Relaxed structures from a DFT study of Y in place of Hf paired with a vacancy of O at the 180° domain wall on (100) in polar orthorhombic (Pca21) Hf0.5Zr0.5O2

They can include metastable forms and reference structures, such as a clean host or a free molecule. Learned potentials proposed many of the starting structures, and made any amorphous part.

The defect with the wall at one place (Hf31O127YZr32, charge +1), relaxed in r2SCAN+rVV10:
191
Lattice="5.0629 5.039 0 -5.0629 5.039 0 -0.0854 -0.0874 41.9046" pbc="T T T"
Hf -4.941 4.933 0.155
Hf 0.122 4.933 0.155
O -2.809 5.779 0.585
O 2.254 5.778 0.585
O -1.22 3.424 1.255
O -1.22 8.463 1.255
O 1.297 3.591 1.364
O 1.297 8.63 1.364
O -0.462 0.795 1.924
O -0.462 5.834 1.924
Zr -2.41 4.904 2.432
Zr 2.653 4.904 2.432
Hf 0.075 2.568 2.763
Hf 0.075 7.607 2.763
O -3.098 6.652 3.23
O 1.965 6.652 3.229
O -1.166 3.939 3.853
O 3.897 3.939 3.853
O -3.718 3.931 3.993
O 1.344 3.931 3.993
O -0.594 1.567 4.516
O -0.594 6.606 4.516
Zr -2.454 2.555 5.038
Zr -2.454 7.594 5.038
Hf 0.074 4.894 5.378
Hf 0.074 9.933 5.378
O -3.15 5.875 5.883
O 1.913 5.875 5.883
O -1.189 3.531 6.455
O -1.189 8.57 6.455
O 1.328 3.528 6.62
O 1.328 8.567 6.62
O -0.618 0.859 7.138
O -0.618 5.897 7.138
Zr -2.469 4.91 7.659
Zr 2.594 4.911 7.658
Hf 0.053 2.566 7.994
Hf 0.054 7.605 7.994
O -3.176 6.623 8.518
O 1.888 6.624 8.517
O -1.206 3.928 9.075
O 3.856 3.928 9.073
O -3.753 3.937 9.245
O 1.31 3.936 9.245
O -0.642 1.564 9.761
O -0.641 6.602 9.761
Zr -2.489 2.553 10.278
Zr -2.489 7.593 10.277
Hf 0.035 4.897 10.613
Hf 0.034 9.936 10.612
O -3.201 5.885 11.15
O 1.865 5.88 11.144
O -1.225 3.539 11.699
O -1.226 8.579 11.695
O 1.293 3.526 11.873
O 1.29 8.567 11.868
O -0.662 0.864 12.384
O -0.665 5.905 12.383
Zr -2.511 4.915 12.894
Zr 2.555 4.915 12.898
Hf 0.017 2.566 13.234
Hf 0.014 7.608 13.232
O -3.226 6.613 13.792
O 1.843 6.629 13.767
O -1.246 3.925 14.324
O 3.821 3.925 14.316
O 1.272 3.942 14.495
O -3.786 3.954 14.491
O -0.689 1.564 15.008
O -0.689 6.591 15.004
Zr -2.53 2.56 15.508
Zr 2.54 2.562 15.521
Hf -0.02 4.885 15.852
Hf 0.001 9.945 15.859
O 1.794 5.89 16.383
O -3.252 5.924 16.478
O -1.252 8.591 16.926
O -1.27 3.533 16.966
O 1.261 3.499 17.122
O 1.267 8.564 17.087
O -0.695 0.88 17.63
O -0.73 5.898 17.618
Zr 2.505 4.953 18.098
Zr -2.556 4.895 18.154
Hf -0.034 2.586 18.51
Hf 0.013 7.569 18.454
O 1.813 6.623 19.023
O -3.38 6.461 19.357
O 3.783 3.935 19.509
O -1.264 3.96 19.582
O -3.834 3.904 19.672
O 1.277 3.982 19.667
O -0.793 1.58 20.232
O -0.737 6.618 20.219
Zr 2.593 2.729 20.711
Zr -2.537 2.613 20.802
Hf -0.045 9.959 20.985
Hf -0.009 4.901 21.159
O 1.707 6.039 21.771
O -1.223 8.709 22.081
O -1.196 3.494 22.212
O 1.312 3.491 22.223
O -3.624 3.97 22.161
O -0.336 0.83 22.787
O -0.798 5.886 22.768
Zr 2.657 4.909 23.457
Zr -2.414 4.878 23.603
Y 0.222 7.618 23.63
Hf 0.067 2.545 23.752
O -2.925 6.778 24.015
O 2.604 6.801 24.128
O 1.242 4.158 24.797
O 3.776 3.832 24.88
O -1.223 3.868 24.927
O -3.779 4.152 24.97
O 0.21 1.698 25.602
O 0.441 6.697 25.585
Zr 2.377 2.589 26.013
Zr -2.62 2.55 26.089
Hf -0.058 4.951 26.385
Hf -0.105 9.917 26.396
O -2.013 5.865 26.7
O 3.002 5.794 26.801
O 1.171 3.507 27.417
O 1.169 8.527 27.481
O -1.351 3.568 27.578
O -1.354 8.564 27.559
O 0.562 0.837 28.104
O 0.536 5.859 28.152
Zr -2.639 4.897 28.658
Zr 2.429 4.888 28.67
Hf -0.104 2.56 28.988
Hf -0.099 7.6 28.998
O -1.964 6.635 29.434
O 3.111 6.631 29.442
O 1.154 3.924 30.039
O -3.901 3.944 30.052
O -1.36 3.924 30.2
O 3.704 3.922 30.199
O 0.568 1.562 30.716
O 0.576 6.606 30.728
Zr 2.425 2.55 31.277
Zr -2.632 2.557 31.28
Hf -0.102 4.898 31.61
Hf -0.1 9.936 31.614
O -1.946 5.866 32.081
O 3.118 5.867 32.083
O 1.154 3.526 32.655
O 1.156 8.564 32.663
O -1.361 3.528 32.822
O -1.362 8.565 32.821
O 0.579 0.86 33.34
O 0.574 5.895 33.344
Zr -2.633 4.901 33.898
Zr 2.429 4.902 33.895
Hf -0.105 2.559 34.23
Hf -0.105 7.598 34.229
O -1.947 6.628 34.711
O 3.117 6.627 34.711
O -3.911 3.929 35.281
O 1.152 3.927 35.279
O -1.364 3.933 35.44
O 3.699 3.933 35.439
O 0.57 1.561 35.973
O 0.571 6.601 35.974
Zr -2.638 2.556 36.511
Zr 2.425 2.556 36.51
Hf -0.105 4.896 36.85
Hf -0.105 9.935 36.849
O -1.955 5.863 37.334
O 3.107 5.863 37.334
O 1.152 3.534 37.906
O 1.152 8.573 37.907
O -1.37 3.512 38.038
O -1.37 8.551 38.038
O 0.529 0.832 38.628
O 0.529 5.87 38.629
Zr -2.619 4.896 39.122
Zr 2.444 4.896 39.122
Hf -0.138 2.564 39.457
Hf -0.138 7.603 39.458
O -2.093 6.7 39.919
O 2.97 6.7 39.919
O -3.842 3.849 40.536
O 1.221 3.849 40.535
O -1.298 4.057 40.637
O 3.765 4.057 40.637
O 0.202 1.656 41.275
O 0.202 6.695 41.275
Zr -2.634 2.518 41.733
Zr 2.429 2.518 41.733

The defect with the wall at one place (Hf31O127YZr32, charge +1), relaxed in r2SCAN+rVV10:
191
Lattice="5.0629 5.039 0 -5.0629 5.039 0 -0.0854 -0.0874 41.9046" pbc="T T T"
Hf -4.937 4.932 0.156
Hf 0.126 4.932 0.156
O -2.806 5.78 0.586
O 2.257 5.78 0.586
O -1.213 3.424 1.255
O -1.213 8.463 1.254
O 1.304 3.59 1.364
O 1.304 8.629 1.364
O -0.455 0.795 1.925
O -0.455 5.834 1.925
Zr -2.4 4.902 2.434
Zr 2.662 4.902 2.434
Hf 0.085 2.566 2.766
Hf 0.085 7.605 2.766
O -3.087 6.65 3.233
O 1.976 6.65 3.233
O -1.153 3.938 3.855
O 3.91 3.938 3.855
O -3.705 3.929 3.996
O 1.358 3.929 3.996
O -0.58 1.565 4.519
O -0.579 6.604 4.519
Zr -2.438 2.553 5.043
Zr -2.438 7.592 5.043
Hf 0.091 4.893 5.383
Hf 0.091 9.932 5.383
O -3.132 5.873 5.889
O 1.931 5.873 5.889
O -1.169 3.528 6.46
O -1.169 8.567 6.459
O 1.348 3.526 6.627
O 1.348 8.565 6.626
O -0.598 0.857 7.144
O -0.598 5.896 7.144
Zr -2.447 4.906 7.666
Zr 2.616 4.907 7.665
Hf 0.077 2.563 8.002
Hf 0.078 7.601 8.001
O -3.152 6.619 8.526
O 1.912 6.62 8.524
O -1.18 3.925 9.082
O 3.883 3.924 9.079
O -3.726 3.933 9.253
O 1.337 3.931 9.254
O -0.615 1.559 9.769
O -0.615 6.597 9.768
Zr -2.461 2.549 10.288
Zr -2.46 7.589 10.287
Hf 0.065 4.894 10.623
Hf 0.065 9.933 10.622
O -3.171 5.881 11.161
O 1.895 5.877 11.155
O -1.192 3.534 11.708
O -1.193 8.575 11.702
O 1.325 3.522 11.885
O 1.324 8.563 11.878
O -0.629 0.861 12.395
O -0.633 5.901 12.391
Zr -2.476 4.908 12.907
Zr 2.59 4.909 12.909
Hf 0.053 2.56 13.246
Hf 0.05 7.602 13.244
O -3.194 6.605 13.806
O 1.878 6.619 13.783
O -1.208 3.918 14.337
O 3.859 3.921 14.323
O -3.748 3.947 14.505
O 1.314 3.932 14.511
O -0.655 1.559 15.022
O -0.652 6.582 15.008
Zr -2.491 2.549 15.525
Zr -2.481 7.596 15.533
Hf 0.022 4.877 15.867
Hf 0.038 9.947 15.872
O 1.829 5.888 16.418
O -3.228 5.934 16.499
O -1.21 8.589 16.929
O -1.224 3.516 16.986
O 1.324 8.574 17.089
O 1.303 3.494 17.156
O -0.716 5.894 17.592
O -0.646 0.86 17.665
Zr 2.545 4.927 18.148
Zr -2.519 4.897 18.162
Hf 0.06 7.566 18.426
Hf 0.006 2.579 18.541
O 1.859 6.606 19.048
O -3.381 6.406 19.43
O 3.822 3.891 19.531
O -1.248 3.95 19.6
O -3.803 3.873 19.69
O 1.309 3.932 19.733
O -0.651 6.578 20.091
O -0.821 1.581 20.247
Zr -2.544 2.609 20.833
Zr -2.336 7.63 20.801
Hf -0.014 9.981 20.968
Hf -0.008 4.881 21.119
O 1.521 6.12 21.831
O -1.167 8.746 22.065
O -3.625 4.01 22.201
O -1.153 3.537 22.263
O 1.375 3.497 22.294
O -1.327 6.112 22.37
O -0.519 0.902 22.767
Zr 2.678 4.892 23.468
Zr -2.408 4.875 23.634
Y 0.156 7.537 23.598
Hf 0.07 2.537 23.785
O -3.184 6.636 24.207
O 2.189 6.679 24.216
O 3.86 3.933 24.821
O -1.16 3.884 24.872
O 1.322 3.982 24.891
O -3.729 3.899 24.988
O -0.584 6.497 25.416
O -0.465 1.586 25.59
Zr -2.47 7.58 26.024
Zr -2.454 2.514 26.098
Hf -4.952 4.844 26.378
Hf 0.119 4.868 26.398
O -2.853 5.726 26.735
O 2.191 5.701 26.744
O 1.234 3.302 27.495
O -1.282 3.64 27.507
O 1.23 8.343 27.53
O -1.285 8.65 27.476
O 0.197 0.694 28.231
O 0.176 5.765 28.215
Zr -2.675 4.891 28.67
Zr 2.398 4.868 28.674
Hf -0.121 2.538 28.99
Hf -0.125 7.595 29.004
O -2.106 6.689 29.385
O 2.965 6.676 29.367
O -3.915 3.969 30.078
O 1.144 3.965 30.058
O -1.372 3.905 30.18
O 3.69 3.912 30.18
O 0.504 1.6 30.743
O 0.511 6.633 30.738
Zr -2.663 2.563 31.27
Zr 2.396 2.559 31.275
Hf -0.126 4.896 31.604
Hf -0.122 9.938 31.61
O -1.986 5.858 32.053
O 3.076 5.859 32.051
O 1.133 3.527 32.661
O 1.136 8.561 32.666
O -1.381 3.531 32.812
O -1.381 8.57 32.81
O 0.55 0.855 33.34
O 0.546 5.892 33.339
Zr -2.652 4.902 33.89
Zr 2.408 4.905 33.888
Hf -0.121 2.563 34.226
Hf -0.121 7.601 34.225
O -1.968 6.632 34.697
O 3.096 6.632 34.697
O -3.923 3.932 35.279
O 1.139 3.932 35.277
O -1.376 3.935 35.433
O 3.686 3.936 35.432
O 0.555 1.566 35.968
O 0.556 6.604 35.968
Zr -2.649 2.558 36.507
Zr 2.414 2.558 36.505
Hf -0.114 4.897 36.846
Hf -0.114 9.936 36.846
O -1.965 5.864 37.326
O 3.097 5.864 37.327
O 1.146 3.536 37.903
O 1.146 8.574 37.904
O -1.375 3.513 38.034
O -1.376 8.552 38.034
O 0.523 0.832 38.623
O 0.523 5.871 38.623
Zr -2.622 4.897 39.12
Zr 2.441 4.897 39.12
Hf -0.14 2.565 39.456
Hf -0.14 7.604 39.456
O -2.096 6.7 39.915
O 2.967 6.7 39.915
O -3.841 3.848 40.534
O 1.222 3.848 40.534
O -1.298 4.058 40.635
O 3.765 4.058 40.635
O 0.2 1.655 41.272
O 0.201 6.693 41.272
Zr -2.629 2.518 41.733
Zr 2.434 2.518 41.733

The defect with the wall at one place (Hf31O127YZr32, charge +1), relaxed in r2SCAN+rVV10:
191
Lattice="5.0629 5.039 0 -5.0629 5.039 0 -0.0854 -0.0874 41.9046" pbc="T T T"
Hf -4.939 4.926 0.156
Hf 0.124 4.926 0.156
O -2.807 5.776 0.585
O 2.256 5.776 0.585
O -1.213 3.422 1.254
O -1.213 8.461 1.254
O 1.305 3.587 1.364
O 1.305 8.625 1.364
O -0.454 0.793 1.925
O -0.454 5.832 1.925
Zr -2.401 4.902 2.434
Zr 2.662 4.902 2.434
Hf 0.086 2.564 2.767
Hf 0.086 7.604 2.767
O -3.085 6.651 3.234
O 1.978 6.651 3.233
O -1.152 3.939 3.854
O 3.911 3.939 3.854
O -3.704 3.93 3.996
O 1.359 3.93 3.996
O -0.578 1.567 4.52
O -0.578 6.606 4.52
Zr -2.435 2.557 5.044
Zr -2.435 7.596 5.044
Hf 0.094 4.896 5.384
Hf 0.094 9.935 5.384
O -3.13 5.878 5.889
O 1.933 5.877 5.889
O -1.166 3.534 6.46
O -1.166 8.573 6.459
O 1.351 3.532 6.628
O 1.351 8.571 6.627
O -0.594 0.864 7.145
O -0.594 5.902 7.144
Zr -2.443 4.914 7.667
Zr 2.62 4.915 7.667
Hf 0.081 2.57 8.004
Hf 0.082 7.609 8.003
O -3.147 6.628 8.527
O 1.916 6.629 8.526
O -1.175 3.935 9.082
O 3.888 3.934 9.08
O -3.722 3.942 9.255
O 1.341 3.941 9.255
O -0.61 1.57 9.771
O -0.61 6.608 9.769
Zr -2.455 2.562 10.29
Zr -2.454 7.602 10.289
Hf 0.071 4.906 10.625
Hf 0.071 9.945 10.623
O -3.166 5.895 11.162
O 1.9 5.891 11.157
O -1.186 3.549 11.709
O -1.187 8.59 11.703
O 1.332 3.538 11.887
O 1.331 8.578 11.881
O -0.623 0.877 12.397
O -0.627 5.917 12.392
Zr -2.469 4.925 12.91
Zr 2.597 4.925 12.912
Hf 0.06 2.576 13.248
Hf 0.057 7.617 13.246
O -3.186 6.622 13.808
O 1.885 6.636 13.787
O -1.199 3.937 14.338
O 3.868 3.94 14.325
O 1.322 3.95 14.515
O -3.74 3.965 14.508
O -0.649 1.578 15.024
O -0.645 6.601 15.009
Zr -2.482 2.57 15.528
Zr 2.591 2.578 15.536
Hf -5.015 4.929 15.874
Hf 0.032 4.897 15.87
O 1.836 5.912 16.425
O -3.22 5.957 16.499
O -1.201 8.612 16.932
O -1.214 3.54 16.988
O 1.334 8.599 17.094
O 1.314 3.518 17.161
O -0.708 5.92 17.593
O -0.637 0.884 17.666
Zr -2.51 4.924 18.165
Zr 2.555 4.952 18.155
Hf 0.071 7.592 18.427
Hf 0.015 2.603 18.544
O 1.871 6.633 19.055
O -3.37 6.435 19.424
O 3.832 3.913 19.534
O -1.242 3.975 19.602
O -3.795 3.9 19.701
O 1.314 3.96 19.742
O -0.636 6.601 20.087
O -0.813 1.608 20.247
Zr -2.535 2.64 20.842
Zr -2.32 7.642 20.808
Hf -5.074 4.967 20.976
Hf 0 4.909 21.113
O 1.509 6.161 21.843
O -1.157 8.768 22.067
O -3.621 4.054 22.225
O 1.384 3.524 22.307
O -1.146 3.578 22.265
O -1.372 6.154 22.341
O -0.57 0.943 22.756
Zr 2.672 4.913 23.472
Y 0.16 7.567 23.601
Zr -2.386 4.923 23.656
Hf 0.065 2.559 23.781
O -3.235 6.635 24.227
O 2.123 6.653 24.264
O 3.875 3.961 24.817
O -1.15 3.89 24.872
O 1.334 3.978 24.933
O -3.708 3.9 25.023
O -0.731 6.433 25.316
O -0.547 1.567 25.539
Zr -2.457 7.608 26.029
Zr -2.435 2.534 26.111
Hf -4.969 4.882 26.393
Hf 0.077 4.898 26.419
O -3.098 5.849 26.841
O 1.918 5.844 26.856
O -1.184 8.557 27.417
O -1.18 3.549 27.471
O 1.329 3.491 27.549
O 1.331 8.55 27.591
O -0.508 0.801 28.198
O -0.509 5.881 28.166
Zr -2.473 4.916 28.681
Zr 2.597 4.895 28.679
Hf 0.113 2.567 29.003
Hf 0.113 7.623 29.011
O -2.862 6.767 29.369
O 2.213 6.752 29.366
O -1.285 3.806 30.116
O 3.776 3.799 30.114
O -3.832 4.131 30.143
O 1.228 4.129 30.127
O 0.204 6.728 30.848
O 0.197 1.695 30.855
Zr -2.671 2.558 31.289
Zr 2.383 2.556 31.294
Hf -0.125 4.891 31.613
Hf -0.125 9.931 31.619
O -2.097 5.795 31.999
O 2.964 5.793 32.001
O 1.144 3.479 32.692
O 1.146 8.515 32.694
O -1.373 3.529 32.804
O -1.374 8.568 32.803
O 0.507 0.806 33.367
O 0.504 5.844 33.367
Zr -2.663 4.88 33.891
Zr 2.398 4.883 33.891
Hf -0.126 2.546 34.227
Hf -0.125 7.585 34.226
O -1.991 6.625 34.676
O 3.073 6.626 34.676
O -3.928 3.92 35.289
O 1.135 3.919 35.288
O -1.38 3.917 35.43
O 3.683 3.918 35.429
O 0.542 1.556 35.974
O 0.542 6.595 35.973
Zr -2.656 2.545 36.506
Zr 2.408 2.545 36.505
Hf -0.118 4.881 36.847
Hf -0.118 9.92 36.846
O -1.975 5.848 37.319
O 3.088 5.848 37.319
O 1.144 3.521 37.907
O 1.144 8.56 37.907
O -1.379 3.5 38.032
O -1.379 8.539 38.032
O 0.515 0.818 38.624
O 0.515 5.857 38.624
Zr -2.626 4.887 39.119
Zr 2.437 4.887 39.119
Hf -0.143 2.555 39.456
Hf -0.143 7.594 39.456
O -2.102 6.692 39.912
O 2.961 6.692 39.912
O -3.843 3.841 40.536
O 1.22 3.841 40.535
O -1.299 4.049 40.633
O 3.764 4.049 40.633
O 0.193 1.648 41.273
O 0.193 6.687 41.273
Zr -2.628 2.513 41.733
Zr 2.435 2.513 41.733

The defect with the wall at one place (Hf31O127YZr32, charge +1), relaxed in r2SCAN+rVV10:
191
Lattice="5.0629 5.039 0 -5.0629 5.039 0 -0.0854 -0.0874 41.9046" pbc="T T T"
Hf -4.945 4.932 0.163
Hf 0.117 4.932 0.163
O -2.813 5.78 0.59
O 2.25 5.78 0.59
O -1.224 3.428 1.261
O -1.224 8.467 1.261
O 1.293 3.592 1.37
O 1.293 8.631 1.369
O -0.465 0.799 1.93
O -0.465 5.838 1.93
Zr -2.415 4.91 2.441
Zr 2.648 4.91 2.441
Hf 0.07 2.572 2.774
Hf 0.069 7.611 2.774
O -3.102 6.659 3.239
O 1.961 6.659 3.239
O -1.172 3.948 3.862
O 3.891 3.948 3.861
O -3.725 3.939 4.003
O 1.338 3.939 4.003
O -0.601 1.577 4.525
O -0.601 6.616 4.525
Zr -2.46 2.567 5.052
Zr -2.46 7.606 5.052
Hf 0.068 4.905 5.392
Hf 0.068 9.945 5.392
O -3.159 5.889 5.895
O 1.904 5.889 5.894
O -1.197 3.546 6.468
O -1.197 8.585 6.467
O 1.32 3.544 6.635
O 1.32 8.583 6.634
O -0.626 0.875 7.151
O -0.626 5.914 7.151
Zr -2.478 4.929 7.675
Zr 2.585 4.929 7.675
Hf 0.044 2.584 8.011
Hf 0.044 7.622 8.01
O -3.184 6.642 8.532
O 1.879 6.643 8.531
O -1.216 3.949 9.09
O 3.847 3.949 9.088
O -3.763 3.958 9.26
O 1.299 3.956 9.262
O -0.652 1.586 9.777
O -0.652 6.624 9.776
Zr -2.5 2.578 10.297
Zr 2.564 2.578 10.296
Hf 0.025 4.921 10.633
Hf 0.025 9.959 10.631
O -3.212 5.91 11.165
O 1.854 5.907 11.16
O -1.238 3.567 11.717
O -1.238 8.607 11.711
O 1.28 3.555 11.891
O 1.279 8.593 11.884
O -0.672 0.894 12.405
O -0.674 5.933 12.402
Zr -2.523 4.944 12.917
Zr 2.543 4.945 12.917
Hf 0.003 2.599 13.254
Hf 0.002 7.637 13.254
O -3.236 6.65 13.802
O 1.834 6.659 13.788
O -1.259 3.958 14.347
O 3.807 3.959 14.33
O -3.803 3.988 14.502
O 1.258 3.975 14.516
O -0.699 1.604 15.037
O -0.695 6.628 15.03
Zr -2.544 2.589 15.532
Zr 2.525 2.6 15.536
Hf -0.023 4.918 15.884
Hf -0.012 9.99 15.875
O 1.793 5.915 16.42
O -3.261 5.957 16.465
O -1.276 8.645 16.933
O -1.278 3.566 16.995
O 1.268 8.607 17.072
O 1.236 3.518 17.159
O -0.749 5.939 17.642
O -0.664 0.894 17.707
Zr -2.572 4.944 18.143
Zr 2.49 4.946 18.161
Hf -0.005 7.645 18.421
Hf -0.052 2.625 18.57
O 1.867 6.683 19.022
O -3.349 6.56 19.345
O 3.74 3.921 19.543
O -3.844 4.005 19.635
O -1.338 3.971 19.616
O 1.208 4.051 19.713
O -0.457 6.778 20.188
O -0.859 1.616 20.39
Zr 2.641 2.641 20.834
Zr 2.378 7.622 20.801
Hf -5.049 4.959 21
Hf -0.108 4.923 21.102
O -1.708 6.082 21.992
O 1.377 6.1 22.063
O 1.23 8.686 22.132
O 3.688 4.047 22.184
O 1.216 3.533 22.26
O -1.305 3.618 22.292
O 0.704 0.977 22.612
Zr -2.644 4.879 23.474
Zr 2.321 4.917 23.608
Y -0.168 7.564 23.58
Hf -0.042 2.524 23.699
O 3.23 6.624 24.069
O -2.025 6.572 24.365
O 1.133 3.823 24.832
O -3.913 3.903 24.823
O -1.348 3.895 24.935
O 3.66 3.907 24.96
O 0.83 6.296 25.136
O 0.565 1.485 25.413
Zr -2.616 2.524 25.981
Zr 2.424 2.491 26.075
Hf -0.093 9.885 26.344
Hf -0.082 4.854 26.365
O 3.145 5.854 26.808
O -1.857 5.851 26.878
O 1.145 3.506 27.418
O 1.166 8.498 27.372
O -1.353 3.486 27.555
O -1.356 8.549 27.581
O 0.635 0.839 28.045
O 0.632 5.918 28.002
Zr -2.615 4.859 28.645
Zr 2.442 4.885 28.641
Hf -0.088 2.518 28.974
Hf -0.094 7.566 28.979
O -1.912 6.576 29.466
O 3.151 6.586 29.455
O -3.903 3.895 30.009
O 1.161 3.904 30.008
O -1.351 3.89 30.189
O 3.709 3.893 30.194
O 0.604 1.52 30.69
O 0.611 6.55 30.677
Zr -2.625 2.527 31.269
Zr 2.437 2.528 31.267
Hf -0.095 4.872 31.599
Hf -0.097 9.913 31.599
O -1.924 5.852 32.083
O 3.137 5.851 32.081
O 1.158 3.508 32.639
O 1.159 8.546 32.636
O -1.358 3.507 32.814
O -1.358 8.548 32.817
O 0.59 0.844 33.325
O 0.591 5.886 33.321
Zr -2.628 4.885 33.889
Zr 2.434 4.884 33.89
Hf -0.102 2.538 34.223
Hf -0.102 7.577 34.223
O -1.939 6.607 34.708
O 3.124 6.607 34.707
O -3.91 3.91 35.266
O 1.153 3.911 35.267
O -1.361 3.916 35.435
O 3.702 3.916 35.436
O 0.577 1.544 35.965
O 0.577 6.582 35.964
Zr -2.637 2.545 36.508
Zr 2.425 2.545 36.509
Hf -0.106 4.884 36.848
Hf -0.106 9.923 36.847
O -1.953 5.854 37.332
O 3.11 5.854 37.331
O 1.151 3.526 37.901
O 1.152 8.565 37.9
O -1.371 3.504 38.038
O -1.371 8.543 38.038
O 0.527 0.826 38.625
O 0.527 5.865 38.625
Zr -2.62 4.891 39.124
Zr 2.443 4.891 39.124
Hf -0.14 2.557 39.46
Hf -0.14 7.596 39.46
O -2.097 6.695 39.92
O 2.966 6.695 39.92
O -3.845 3.846 40.536
O 1.218 3.846 40.536
O -1.301 4.053 40.639
O 3.762 4.053 40.639
O 0.197 1.653 41.277
O 0.197 6.692 41.277
Zr -2.636 2.518 41.739
Zr 2.427 2.518 41.738
